Relaxed point defects in Pd2CuGa (I4/mmm)

Each is one defect in a periodic cell, named by the atoms that it adds and removes. Nearby atoms may have rearranged, and its site needn't be the most stable one. Unless it was free, the lattice is the bulk crystal's, which may come from another functional.

One Pd vacancy (Cu16Ga16Pd31), relaxed in r2SCAN:
63
Lattice="0 8.037 6.7834 8.037 0 6.7834 16.074 16.074 13.5668" pbc="T T T"
Pd 1.995 0.015 1.696
Pd 4.004 2.009 5.057
Pd 2.004 4.012 5.058
Pd 6.034 4.013 5.118
Pd 4.019 6.028 5.088
Cu 8.037 0.115 6.844
Cu 8.037 3.903 6.844
Ga 2.018 6.018 6.782
Ga 6.019 6.038 6.782
Pd 8.037 6.007 8.448
Pd 6.043 4.004 8.479
Pd 10.032 4.004 8.479
Pd 4.019 6.028 8.479
Pd 6.031 8.04 8.479
Pd 10.044 8.04 8.479
Pd 3.998 10.046 8.51
Pd 8.037 10.046 8.479
Ga 8.037 3.996 10.146
Cu 6.041 6.037 10.174
Cu 10.033 6.037 10.174
Ga 4.029 8.028 10.176
Ga 8.037 8.021 10.172
Ga 12.045 8.028 10.176
Cu 6.029 10.046 10.177
Cu 10.045 10.046 10.177
Pd 8.037 10.046 11.849
Pd 12.07 10.046 11.84
Pd 10.04 8.043 11.901
Pd 10.04 12.05 11.901
Pd 8.037 14.05 11.902
Pd 12.056 14.065 11.871
Cu 12.065 8.051 13.568
Ga 10.024 10.046 13.596
Ga 14.048 10.046 13.57
Cu 12.065 12.042 13.568
Ga 10.055 14.075 13.566
Ga 14.056 14.055 13.566
Pd 16.074 14.086 15.232
Pd 14.068 12.053 15.263
Pd 18.081 12.053 15.263
Pd 12.056 14.065 15.263
Pd 14.08 16.089 15.263
Pd 12.076 18.083 15.293
Ga 16.074 16.096 16.93
Cu 14.18 18.083 16.898
Cu 17.968 18.083 16.898
Ga 12.066 12.064 16.959
Ga 16.074 12.072 16.956
Ga 20.082 12.064 16.959
Cu 14.078 14.056 16.957
Cu 18.07 14.056 16.957
Pd 14.071 16.081 18.624
Pd 18.078 16.081 18.624
Pd 14.071 20.086 18.624
Pd 22.108 16.08 18.684
Pd 16.074 18.083 18.677
Pd 16.074 22.116 18.685
Cu 16.074 16.075 20.348
Cu 16.074 20.091 20.348
Cu 20.083 16.088 20.351
Ga 18.1 18.083 20.353
Ga 22.124 18.083 20.379
Cu 20.083 20.079 20.351
